Relaxed structures: amorphous SiO2/HfO2 with an oxide layer of 75% Nd and 25% W

Each slab has the added oxide between SiO2 below and HfO2 above. Learned potentials melted, quenched and relaxed it. DFT then relaxed only its middle, for up to 12 steps.

A slab (Hf24Nd6O111Si24W2), relaxed in r2SCAN:
167
Lattice="10.5 0 0 0 10.5 0 0 0 30" pbc="T T F"
O 4.05 3.231 5.406
O 6.595 4.036 5.479
O 1.349 4.02 5.659
O 7.47 6.649 5.669
O 6.12 1.372 5.816
O 5.039 7.69 5.824
O 3.249 5.728 5.889
Si 5.555 2.891 5.991
O 6.96 9.418 6.026
Si 2.902 4.169 6.139
O 9.084 4.483 6.077
Si 7.578 5.099 6.243
Si 6.583 7.89 6.305
O 8.576 0.774 6.497
Si 0.034 3.964 6.643
Si 3.808 7.034 6.653
Si 7.029 0.372 6.752
O 2.605 8.134 6.763
O 0.008 2.388 7.031
O 0.534 10.145 6.995
Si 9.966 0.881 7.307
O 5.448 2.96 7.597
Si 1.488 8.949 7.649
O 2.979 3.756 7.73
O 0.316 5.029 7.834
O 6.995 5.216 7.778
O 6.71 7.757 7.93
O 4.504 6.445 8.027
O 0.514 7.755 8.204
O 6.599 0.377 8.376
Si 6.077 6.374 8.497
Si 4.164 3.02 8.554
O 2.411 9.719 8.734
O 9.461 0.794 8.837
Si 0.559 6.25 8.845
O 3.743 1.508 8.962
O 1.246 1.477 9.492
Si 2.603 0.599 9.56
O 9.644 6.164 9.699
O 1.808 6.227 9.914
Si 6.428 0.226 10.002
O 4.596 3.73 9.972
Si 10.321 1.079 10.106
O 6.17 6.088 10.068
O 5.28 9.557 10.182
O 5.647 1.503 10.588
O 9.687 2.287 10.939
O 7.679 0.028 10.981
O 3.953 7.479 10.996
O 10.334 10.25 11.057
O 2.813 0.519 11.167
Si 2.425 7.021 11.234
Si 5.267 2.891 11.251
Si 9.464 6.023 11.283
O 1.668 8.474 11.36
Si 4.978 8.654 11.473
Si 6.423 6.33 11.648
O 10.394 4.784 11.77
O 7.975 5.787 11.886
O 9.939 7.445 11.906
O 6.373 7.928 11.875
Si 0.218 8.895 11.881
Si 10.313 3.221 12.152
O 6.462 3.343 12.172
Si 2.674 1.642 12.326
O 1.297 2.508 12.271
O 3.888 2.744 12.258
O 2.257 6.255 12.645
O 5.563 5.673 12.841
O 4.464 9.461 12.78
Nd 8.752 0.589 12.9
O 9.155 2.96 13.227
O 10.441 9.339 13.387
O 2.822 0.815 13.703
Nd 3.684 4.749 13.927
Nd 7.419 4.426 14.044
O 7.567 9.435 14.021
Si 3.528 9.874 14.051
Nd 0.787 7.276 14.387
O 1.258 4.045 14.473
O 0.141 1.39 14.611
O 2.593 8.759 14.627
O 9.398 5.851 14.719
O 5.359 3.683 15.103
O 5.556 7.896 15.07
O 4.738 10.424 15.153
W 6.39 9.432 15.315
W 0.656 2.754 15.57
O 9.201 3.379 15.838
O 7.163 0.876 15.881
O 3.343 5.764 16.019
O 2.375 2.371 16.241
Nd 4.95 1.989 16.488
O 7.407 5.569 16.51
Hf 9.39 5.387 16.619
O 0.508 6.783 16.663
O 6.996 8.868 16.924
Hf 8.431 1.915 17.117
Nd 5.532 6.559 17.146
O 0.749 4.232 17.211
O 0.098 1.746 17.3
Hf 2.084 5.864 17.499
O 6.758 2.729 17.808
Hf 1.791 2.467 18.315
O 3.459 1.322 18.357
O 3.307 7.237 18.352
O 8.581 0.461 18.538
O 8.901 3.994 18.472
O 2.852 4.191 18.566
O 8.801 7.791 18.651
Hf 7.322 9.23 18.939
O 5.541 5.045 19.112
O 5.835 0.044 19.151
O 5.892 7.795 19.268
Hf 7.078 3.792 19.527
O 0.423 6.044 19.76
O 0.402 2.429 19.877
O 0.388 9.616 19.958
Hf 4.37 0.871 20.107
Hf 4.106 7.731 20.082
Hf 9.991 7.861 20.129
Hf 9.739 0.734 20.17
Hf 4.064 4.159 20.183
Hf 9.941 4.344 20.179
O 5.53 2.663 20.266
O 8.256 5.436 20.582
O 3.407 9.523 20.588
O 2.984 2.453 20.654
O 8.382 2.509 20.651
O 3.287 5.965 20.725
O 8.38 9.445 20.683
O 4.339 0.688 22.288
O 9.588 0.689 22.281
O 4.336 4.184 22.288
O 9.586 4.186 22.283
O 4.334 7.682 22.282
O 9.583 7.684 22.277
O 1.809 0.687 22.482
O 7.056 0.683 22.478
O 1.806 4.185 22.482
O 7.055 4.183 22.481
O 1.803 7.685 22.471
O 7.054 7.684 22.471
Hf 2.923 2.437 22.773
Hf 8.172 2.434 22.765
Hf 2.92 5.937 22.766
Hf 8.17 5.934 22.76
Hf 2.92 9.434 22.764
Hf 8.17 9.434 22.758
Hf 0.333 0.684 23.869
Hf 5.584 0.681 23.873
Hf 0.331 4.185 23.871
Hf 5.584 4.183 23.874
Hf 0.331 7.684 23.863
Hf 5.583 7.682 23.866
O 9.534 2.437 24.243
O 4.284 5.938 24.244
O 9.533 5.94 24.239
O 4.286 9.433 24.238
O 9.535 9.435 24.233
O 1.477 2.435 24.296
O 4.286 2.437 24.252
O 6.729 2.431 24.292
O 1.476 5.938 24.29
O 6.728 5.935 24.288
O 1.478 9.432 24.288
O 6.729 9.43 24.288

A slab (Hf24Nd6O111Si24W2), relaxed in r2SCAN:
167
Lattice="10.5 0 0 0 10.5 0 0 0 30" pbc="T T F"
O 5.556 5.339 5.434
O 2.915 6.08 5.461
O 3.831 10.454 5.474
O 4.749 7.971 5.555
O 6.627 9.704 5.578
O 1.243 9.675 5.708
Si 4.431 6.442 5.94
O 7.293 3.114 5.986
O 9.223 9.119 5.976
Si 5.069 9.499 6.013
O 1.045 4.351 6.095
O 0.517 7.113 6.093
Si 2.395 0.167 6.272
O 1.891 1.73 6.327
O 9.864 2.401 6.398
Si 6.113 4.17 6.433
Si 1.555 5.878 6.351
Si 0.204 8.68 6.485
Si 7.862 9.688 6.654
Si 0.844 2.901 6.831
O 4.822 3.277 6.905
Si 8.362 2.306 6.964
O 8.015 0.734 7.143
O 4.457 6.346 7.554
O 5.171 9.845 7.612
O 6.718 4.893 7.771
O 2.683 10.059 7.759
O 1.917 5.953 7.932
O 7.599 8.615 7.869
O 0.293 8.938 8.092
O 8.348 3.036 8.435
O 0.941 3.118 8.445
Si 4.509 2.993 8.485
Si 3.371 5.82 8.617
Si 4.021 10.445 8.594
O 3.85 1.557 8.684
Si 7.117 3.914 9.015
O 3.652 4.265 9.034
Si 7.873 7.799 9.249
O 5.878 2.949 9.327
O 9.073 6.619 9.272
Si 10.281 9.17 9.605
O 3.718 6.729 9.94
O 6.478 7.295 9.882
Si 0.844 3.415 10.036
O 10.366 0.231 10.066
O 8.726 8.925 10.069
O 3.89 9.822 10.056
O 0.612 5.058 10.286
O 0.67 7.931 10.311
O 7.671 4.567 10.366
Si 10.271 6.472 10.415
O 7.707 1.379 10.641
O 2.177 2.704 10.711
O 10.068 2.689 10.723
Si 5.179 6.805 10.782
Si 9.345 1.254 10.915
O 5.401 5.259 11.244
O 4.83 1.699 11.427
Si 6.47 1.662 11.743
Si 3.311 2.222 11.783
Si 6.837 4.66 11.775
O 9.731 6.681 11.921
Nd 2.955 8.813 11.859
O 4.897 7.748 12.029
O 6.701 3.142 12.35
O 9.422 0.762 12.458
O 3.43 3.657 12.613
O 2.704 1.035 12.737
O 6.789 0.49 12.845
O 7.45 5.614 12.848
O 8.487 8.859 13.002
Si 9.77 7.819 13.094
O 0.747 8.476 13.251
Si 8.29 10.475 13.329
O 2.561 6.288 13.353
W 3.305 4.826 14.016
O 3.563 9.294 14.164
O 4.844 5.42 14.53
O 9.531 7.063 14.531
Hf 2.791 0.729 14.726
Nd 7.144 6.775 14.665
O 8.477 0.246 14.883
O 3.77 2.647 14.896
Nd 1.203 7.245 15.269
O 1.065 1.613 15.417
O 2.058 4.734 15.396
O 6.213 8.664 15.946
O 4.533 0.443 15.98
Hf 4.303 8.916 15.982
O 1.932 9.61 16.021
O 6.445 2.465 16.142
O 7.27 5.371 16.26
W 4.703 2.537 16.519
Nd 7.208 0.208 16.691
O 9.877 4.112 16.738
O 3.225 7.332 16.736
Hf 1.158 3.421 16.814
Hf 0.53 0.283 16.898
O 2.86 1.875 17.233
O 4.425 4.143 17.151
O 9.342 9.93 17.307
Hf 8.082 4.357 17.63
O 0.555 7.325 17.803
O 0.282 1.929 18.012
O 5.148 1.653 18.244
Hf 2.269 8.07 18.343
O 4.264 9.21 18.376
O 1.7 4.432 18.461
O 1.603 10.035 18.617
Hf 3.391 0.698 18.836
O 7.679 2.697 18.795
O 6.39 5.214 18.853
O 8.924 5.533 19.047
Nd 4.065 5.143 19.27
O 7.107 10.472 19.288
O 7.414 7.93 19.521
Nd 9.37 9.129 19.457
Hf 0.454 5.693 19.646
O 2.334 6.726 19.741
O 2.509 1.947 19.948
Hf 6.311 1.938 19.927
Hf 5.755 9.037 19.902
Hf 0.581 2.091 20.014
Hf 7.301 6.107 20.221
O 5.165 7.138 20.436
O 4.801 0.329 20.452
O 10.051 0.485 20.503
O 5.059 3.512 20.469
O 10.349 3.873 20.481
O 10.059 7.247 20.542
O 0.991 2.032 22.109
O 6.241 2.032 22.107
O 0.992 5.533 22.111
O 6.242 5.534 22.108
O 0.995 9.027 22.113
O 6.243 9.03 22.109
O 3.715 2.04 22.302
O 8.964 2.031 22.301
O 3.713 5.543 22.304
O 8.965 5.535 22.305
O 3.715 9.038 22.304
O 8.966 9.032 22.304
Hf 4.83 0.288 22.59
Hf 10.08 0.283 22.591
Hf 4.829 3.791 22.59
Hf 10.079 3.784 22.591
Hf 4.832 7.289 22.593
Hf 10.084 7.284 22.596
Hf 2.244 2.039 23.692
Hf 7.492 2.032 23.691
Hf 2.244 5.539 23.696
Hf 7.495 5.533 23.694
Hf 2.247 9.037 23.697
Hf 7.495 9.032 23.694
O 0.949 0.288 24.066
O 3.39 0.29 24.115
O 6.197 0.286 24.065
O 8.639 0.282 24.115
O 0.948 3.789 24.066
O 3.39 3.79 24.117
O 6.198 3.787 24.065
O 8.639 3.781 24.114
O 0.953 7.283 24.072
O 3.396 7.291 24.123
O 6.202 7.284 24.067
O 8.644 7.284 24.121

A slab (Hf24Nd6O111Si24W2), relaxed in r2SCAN:
167
Lattice="10.5 0 0 0 10.5 0 0 0 30" pbc="T T F"
O 7.792 6.409 5.486
O 9.318 0.576 5.599
O 6.5 4.325 5.639
O 5.131 6.697 5.594
O 0.735 9.336 5.623
O 4.4 3.028 5.676
O 9.634 3.344 5.77
O 7.236 1.981 5.924
O 1.735 3.892 5.861
O 2.828 7.731 5.883
O 10.344 5.91 5.977
Si 6.416 5.857 6.06
Si 5.953 2.95 6.241
O 9.013 8.357 6.239
Si 8.843 1.992 6.259
Si 9.833 9.723 6.336
Si 0.259 4.372 6.38
Si 9.035 6.769 6.441
Si 2.049 9.017 6.481
Si 3.193 3.701 6.589
O 2.794 10.474 6.588
Si 3.943 6.858 6.696
O 3.531 5.275 7.07
O 3.059 2.506 7.711
O 6.294 5.914 7.69
O 9.304 1.963 7.828
O 5.747 2.725 7.83
Si 2.815 0.906 7.941
O 4.352 7.884 7.933
O 9.842 10.011 7.936
O 0.318 4.396 8.007
O 8.743 6.346 8.014
O 1.593 8.544 7.963
O 1.346 0.961 8.632
Si 10.226 0.905 8.662
O 3.918 0.04 8.826
Si 7.461 5.685 8.792
O 7.516 4.09 9.109
Si 4.311 8.97 9.147
Si 6.206 3.133 9.313
Si 0.952 4.913 9.386
O 1.243 6.496 9.416
Si 1.618 8.044 9.504
O 2.387 4.247 9.684
O 5.777 8.907 9.835
O 4.975 3.949 9.992
O 6.955 6.497 10.109
O 3.117 8.369 10.114
O 9.85 1.012 10.21
O 6.562 1.851 10.213
O 8.47 8.53 10.344
O 10.374 4.516 10.507
O 0.561 8.711 10.539
Si 6.95 8.063 10.598
Si 3.576 4.18 10.773
Si 9.726 8.215 11.346
O 3.168 2.929 11.745
Si 6.329 1.556 11.8
O 3.621 5.428 11.803
O 9.812 6.68 11.835
O 4.848 0.843 11.992
Si 9.93 5.058 11.972
O 8.402 4.51 12.145
O 6.605 8.154 12.181
Nd 10.355 0.791 12.267
O 2.11 0.645 12.392
O 7.493 0.703 12.485
Si 3.438 1.508 12.495
O 6.19 3.054 12.489
O 9.532 9.178 12.632
Nd 4.772 6.958 12.969
O 0.422 4.477 13.082
Si 7.224 4.115 13.161
O 6.419 5.375 13.751
O 1.171 7.923 13.883
O 3.698 2.06 14.011
Nd 7.557 9.435 13.986
Nd 2.446 4.241 14.15
O 7.971 3.29 14.366
O 3.898 5.902 14.764
O 9.467 0.225 14.963
O 6.018 8.009 15.083
O 1.272 1.538 15.244
O 6.81 0.995 15.39
W 0.995 7.556 15.547
Si 7.52 2.43 15.635
O 1.228 5.824 15.66
Nd 4.488 1.449 15.957
Nd 5.721 5.955 15.973
O 9.78 8.034 16.108
W 10.426 1.057 16.193
O 2.42 8.533 16.242
O 2.952 3.286 16.316
O 9.072 2.446 16.39
O 6.289 3.239 16.398
O 0.328 10.183 17.37
O 0.641 2.1 17.936
O 4.473 9.998 17.867
O 4.502 4.739 18.037
O 4.52 7.402 18.001
O 7.712 7.385 18.002
O 7.829 9.898 18
O 0.793 4.606 18.133
O 7.848 4.687 18.061
Hf 9.483 8.599 18.139
O 4.411 2.181 18.188
Hf 2.654 3.581 18.202
O 0.923 7.579 18.183
Hf 2.821 8.598 18.207
O 7.797 2.185 18.433
Hf 6.144 8.775 18.389
Hf 6.144 3.469 18.54
Hf 9.536 3.512 18.459
O 2.464 10.202 19.427
Hf 4.314 0.816 19.618
Hf 0.805 0.881 19.598
Hf 0.86 6.075 19.583
Hf 4.399 6.082 19.626
Hf 7.858 6.093 19.604
Hf 7.881 0.697 19.668
O 9.698 10.15 19.688
O 2.647 5.031 19.754
O 9.582 4.964 19.904
O 9.527 7.482 19.944
O 6.073 10.174 19.859
O 2.538 2.212 19.978
O 6.14 4.962 19.958
O 2.747 7.522 20.009
O 6.116 7.525 20.05
O 5.984 2.185 20.143
O 9.688 2.24 20.094
O 0.851 1.085 21.729
O 4.348 1.087 21.729
O 7.849 1.087 21.73
O 0.851 6.337 21.721
O 4.351 6.338 21.72
O 7.852 6.338 21.722
O 0.851 3.612 21.919
O 4.348 3.612 21.916
O 7.849 3.614 21.918
O 0.85 8.864 21.918
O 4.356 8.865 21.917
O 7.854 8.867 21.915
Hf 2.599 2.495 22.211
Hf 6.098 2.498 22.208
Hf 9.599 2.498 22.209
Hf 2.603 7.749 22.201
Hf 6.104 7.749 22.201
Hf 9.601 7.749 22.204
Hf 0.852 5.085 23.306
Hf 4.35 5.085 23.304
Hf 7.851 5.086 23.306
Hf 0.851 10.332 23.312
Hf 4.353 10.333 23.311
Hf 7.853 10.333 23.312
O 2.599 1.126 23.686
O 6.096 1.13 23.684
O 9.603 1.128 23.684
O 2.601 3.936 23.735
O 6.098 3.94 23.73
O 9.6 3.938 23.733
O 2.599 6.378 23.673
O 6.101 6.381 23.676
O 9.603 6.379 23.678
O 2.604 9.183 23.731
O 6.106 9.186 23.733
O 9.599 9.184 23.736

A slab (Hf24Nd6O111Si24W2), relaxed in r2SCAN:
167
Lattice="10.5 0 0 0 10.5 0 0 0 30" pbc="T T F"
O 3.676 7.601 5.416
O 3.082 10.198 5.549
O 5.307 5.463 5.631
O 2.122 2.226 5.712
O 2.661 4.949 5.706
O 0.123 4.007 5.907
O 5.762 9.239 5.922
Si 3.829 6.07 6.013
O 0.396 0.261 6.14
Si 4.127 9.036 6.095
O 7.866 4.524 6.164
O 7.292 7.121 6.156
O 8.358 9.813 6.219
Si 1.979 0.696 6.288
O 8.884 2.026 6.265
Si 1.704 3.715 6.269
Si 6.698 5.622 6.511
Si 9.169 3.607 6.59
Si 7.172 8.71 6.588
Si 9.377 0.523 6.718
O 3.804 6.419 7.595
O 4.008 9.13 7.711
O 2.336 0.606 7.883
O 1.901 3.538 7.871
O 6.119 5.39 8.063
O 9.402 3.874 8.175
O 7.287 8.563 8.222
O 9.405 0.626 8.345
O 8.967 6.445 8.458
Si 3.455 10.267 8.707
Si 4.685 5.792 8.787
Si 9.754 5.168 9.079
O 0.86 5.498 9.132
Si 8.414 7.812 9.133
O 4.608 0.813 9.229
Si 2.054 4.272 9.317
O 3.635 4.753 9.487
O 9.595 8.848 9.49
O 4.888 7.116 9.796
Si 9.732 10.464 9.78
O 3.054 9.28 9.938
O 9.302 4.729 10.548
O 0.581 0.172 10.575
O 1.898 3.192 10.589
O 7.767 7.398 10.553
Si 4.278 8.394 10.618
O 8.521 0.513 10.751
Si 4.973 0.777 10.785
O 6.219 1.778 10.953
O 5.251 9.67 11.113
O 3.741 1.386 11.689
Si 7.636 1.478 11.671
O 3.549 7.794 11.895
Si 2.52 2.493 11.97
O 8.324 2.864 12.131
Si 8.921 4.392 12.083
Si 8.235 7.128 12.077
O 9.814 7.375 12.398
O 7.842 5.585 12.452
Nd 0.778 9.518 12.542
O 3.182 3.756 12.779
O 7.089 0.484 12.889
O 1.599 1.59 13.031
O 7.351 8.204 12.96
O 10.166 4.613 13.073
Si 3.4 7.542 13.48
O 1.763 7.586 13.618
Si 7.809 9.65 13.562
O 9.351 10.003 13.574
O 4.069 6.097 13.821
Hf 0.129 6.286 14.127
O 5.933 2.847 14.25
O 4.175 8.685 14.316
Nd 5.166 0.622 14.521
W 3.121 4.511 14.53
Si 1.611 1.401 14.807
O 1.185 10.216 14.783
O 2.035 3.11 14.957
O 6.876 5.426 15.144
O 1.901 5.645 15.1
O 7.219 9.683 15.062
O 9.532 7.526 15.161
O 3.108 1.013 15.428
W 6.629 3.753 15.657
O 0.23 1.711 15.766
O 8.271 3.096 15.791
O 4.37 4.264 15.791
Nd 5.966 7.591 15.75
O 10.122 5.133 15.918
Nd 9.61 9.979 16.069
O 5.077 9.706 16.489
O 5.748 1.693 16.581
Nd 2.681 9.401 16.71
Hf 10.155 3.317 16.889
O 4.067 7.247 17.036
Hf 9.591 6.678 17.115
O 0.411 8.394 17.076
O 7.886 7.824 17.334
Si 5.352 0.412 17.504
O 6.311 4.126 17.48
Nd 4.097 3.142 17.905
O 1.385 3.547 17.87
O 3.941 0.717 18.221
O 8.901 5.03 18.337
O 9.134 2.377 18.38
O 1.457 10.464 18.385
O 6.474 0.004 18.579
O 9.277 10.013 18.662
O 0.264 6.65 18.831
Hf 3.96 6.983 18.954
Hf 0.476 8.715 19.144
Hf 7.551 3.526 19.151
O 2.534 8.291 19.194
Hf 7.46 8.717 19.198
O 3.372 5.071 19.258
O 5.72 2.646 19.437
O 5.79 7.656 19.353
Hf 1.734 3.792 19.791
O 3.172 2.46 20.009
Hf 2.412 0.614 20.105
O 8.992 7.832 20.096
Hf 9.492 0.981 20.16
O 0.688 2.043 20.255
Hf 9.394 5.906 20.288
Hf 5.976 0.94 20.444
O 7.83 2.042 20.536
O 7.753 4.793 20.686
O 0.599 9.991 20.782
O 7.524 10.041 20.8
O 4.215 10.377 20.787
O 0.478 4.846 20.856
O 2.377 0.833 22.457
O 5.877 0.836 22.451
O 9.368 0.835 22.454
O 2.379 6.085 22.462
O 5.881 6.088 22.463
O 9.37 6.086 22.465
O 2.381 3.556 22.65
O 5.878 3.559 22.655
O 9.376 3.56 22.653
O 2.38 8.806 22.653
O 5.882 8.806 22.656
O 9.379 8.806 22.653
Hf 0.629 4.673 22.942
Hf 4.13 4.673 22.944
Hf 7.627 4.676 22.947
Hf 0.628 9.921 22.938
Hf 4.132 9.92 22.937
Hf 7.629 9.922 22.937
Hf 2.379 2.083 24.04
Hf 5.877 2.082 24.04
Hf 9.375 2.085 24.039
Hf 2.38 7.336 24.045
Hf 5.881 7.335 24.05
Hf 9.378 7.336 24.049
O 0.621 0.788 24.41
O 4.131 0.786 24.41
O 7.624 0.789 24.411
O 0.63 6.039 24.417
O 4.129 6.038 24.419
O 7.626 6.039 24.427
O 0.63 3.229 24.462
O 4.126 3.228 24.469
O 7.627 3.231 24.469
O 0.63 8.482 24.468
O 4.13 8.48 24.467
O 7.632 8.484 24.472

A slab (Hf24Nd6O111Si24W2), relaxed in r2SCAN:
167
Lattice="10.5 0 0 0 10.5 0 0 0 30" pbc="T T F"
O 2.317 4.683 5.335
O 4.77 3.497 5.528
O 10.159 4.002 5.497
O 4.715 6.122 5.605
O 7.372 3.883 5.887
Si 3.841 4.795 5.927
O 1.594 2.268 6.108
Si 1.159 3.825 6.123
O 6.919 7.622 6.139
O 6.469 1.469 6.36
Si 6.066 3.047 6.411
Si 8.874 3.632 6.449
O 2.811 0.039 6.481
O 8.157 9.908 6.481
Si 5.41 7.195 6.615
O 8.982 2.022 6.742
O 4.389 8.449 6.683
O 9.612 7.793 6.895
Si 7.846 0.887 7.038
Si 8.081 8.376 7.023
Si 2.26 1.358 7.257
Si 3.17 9.232 7.374
O 3.602 4.779 7.526
O 1.856 8.238 7.541
O 1.033 4.197 7.71
O 8.996 4.578 7.771
O 5.712 3.369 7.983
Si 0.318 7.854 8.016
O 3.384 2.216 8.069
O 5.585 6.609 8.13
O 1.217 0.791 8.36
Si 4.162 3.597 8.469
O 7.768 0.681 8.623
Si 10.361 4.846 8.624
O 7.567 8.204 8.582
O 0.245 6.421 8.79
O 3.718 9.927 8.75
O 10.392 9.069 8.992
Si 6.483 7.27 9.288
Si 0.462 10.479 9.554
O 3.967 4.011 10
O 5.54 8.341 10.04
O 9.803 0.933 10.096
Si 8.216 1.14 10.11
O 10.245 4.181 10.075
Si 4.217 9.227 10.156
O 7.092 6.252 10.315
O 8.143 2.659 10.738
O 3.128 8.157 10.701
O 7.367 0.118 10.994
O 1.22 10.131 10.963
Si 9.326 3.644 11.326
O 4.694 10.298 11.284
Si 3.687 4.487 11.505
O 2.528 5.7 11.658
Si 2.618 7.312 11.969
Si 6.184 10.143 11.971
O 8.755 4.956 12.137
O 1.023 7.688 12.136
O 4.977 5.173 12.22
Si 0.645 9.317 12.312
O 10.392 3.046 12.411
O 3.149 3.325 12.473
Nd 6.879 6.389 12.45
O 9.607 9.443 12.642
O 6.582 8.749 12.695
O 6.304 0.78 13.152
Nd 0.157 5.44 13.434
O 3.373 7.61 13.373
O 1.652 9.93 13.438
Nd 1.605 1.902 13.495
O 3.928 0.372 14.297
Nd 4.107 4.622 14.437
Nd 8.192 9.892 14.394
Si 5.352 1.155 14.451
O 5.1 2.705 14.626
O 1.529 4.06 14.65
Hf 3.05 9.1 14.827
O 0.33 7.342 14.855
O 8.913 5.335 15.024
O 9.964 0.551 15.141
O 6.135 5.686 15.132
O 7.82 7.88 15.49
O 6.326 0.528 15.613
O 1.596 1.682 15.969
W 7.664 6.171 15.991
O 2.723 7.365 16.135
O 1.487 9.544 16.145
Si 0.567 0.419 16.301
O 4.427 9.207 16.348
O 3.456 4.427 16.556
W 0.821 7.373 16.581
Hf 1.386 3.627 16.678
O 0.69 5.631 16.971
O 9.908 8.171 17.39
Hf 5.595 0.158 17.506
O 10.335 3.058 17.645
O 7.876 5.831 17.705
O 10.45 0.364 17.804
Hf 3.697 8.06 17.924
Si 3.707 4.556 18.126
O 5.793 1.95 18.222
O 5.374 7.182 18.399
O 7.034 9.815 18.395
O 2.498 3.481 18.509
O 1.595 7.868 18.462
O 3.159 6.018 18.607
O 4.14 9.911 18.769
O 5.103 4.377 18.858
Hf 9.802 1.908 19.175
Hf 10.44 9.111 19.263
O 8.238 3.105 19.599
Hf 6.327 2.847 19.879
O 1.545 10.19 19.858
O 9.172 0.126 20.012
O 8.734 8.072 19.991
Hf 5.019 6.34 20.152
Hf 1.941 6.51 20.34
Hf 7.392 9.65 20.326
O 3.523 7.879 20.398
O 0.696 2.131 20.51
Hf 2.421 3.138 20.528
Nd 8.631 5.882 20.48
O 3.593 1.587 20.621
Hf 3.258 10.106 20.574
O 6.327 1.045 20.843
O 0.638 4.966 20.793
O 3.392 4.983 20.823
O 6.397 4.906 20.864
O 0.66 7.964 20.903
O 6.126 8.092 20.914
O 2.146 2.985 22.529
O 7.397 2.982 22.533
O 2.141 6.492 22.527
O 7.393 6.481 22.531
O 2.148 9.983 22.525
O 7.399 9.976 22.533
O 4.873 2.983 22.727
O 10.12 2.985 22.721
O 4.868 6.483 22.724
O 10.117 6.485 22.721
O 4.873 9.983 22.726
O 10.122 9.984 22.72
Hf 0.738 1.234 23.01
Hf 5.988 1.232 23.019
Hf 0.735 4.737 23.012
Hf 5.985 4.735 23.017
Hf 0.737 8.235 23.009
Hf 5.987 8.233 23.017
Hf 3.401 2.982 24.113
Hf 8.653 2.982 24.114
Hf 3.398 6.484 24.112
Hf 8.651 6.483 24.113
Hf 3.401 9.982 24.111
Hf 8.656 9.98 24.112
O 2.109 1.235 24.482
O 4.55 1.232 24.539
O 7.362 1.235 24.488
O 9.802 1.232 24.534
O 2.106 4.739 24.483
O 4.546 4.734 24.539
O 7.359 4.735 24.487
O 9.8 4.734 24.536
O 2.108 8.239 24.483
O 4.549 8.231 24.539
O 7.359 8.232 24.489
O 9.801 8.233 24.536
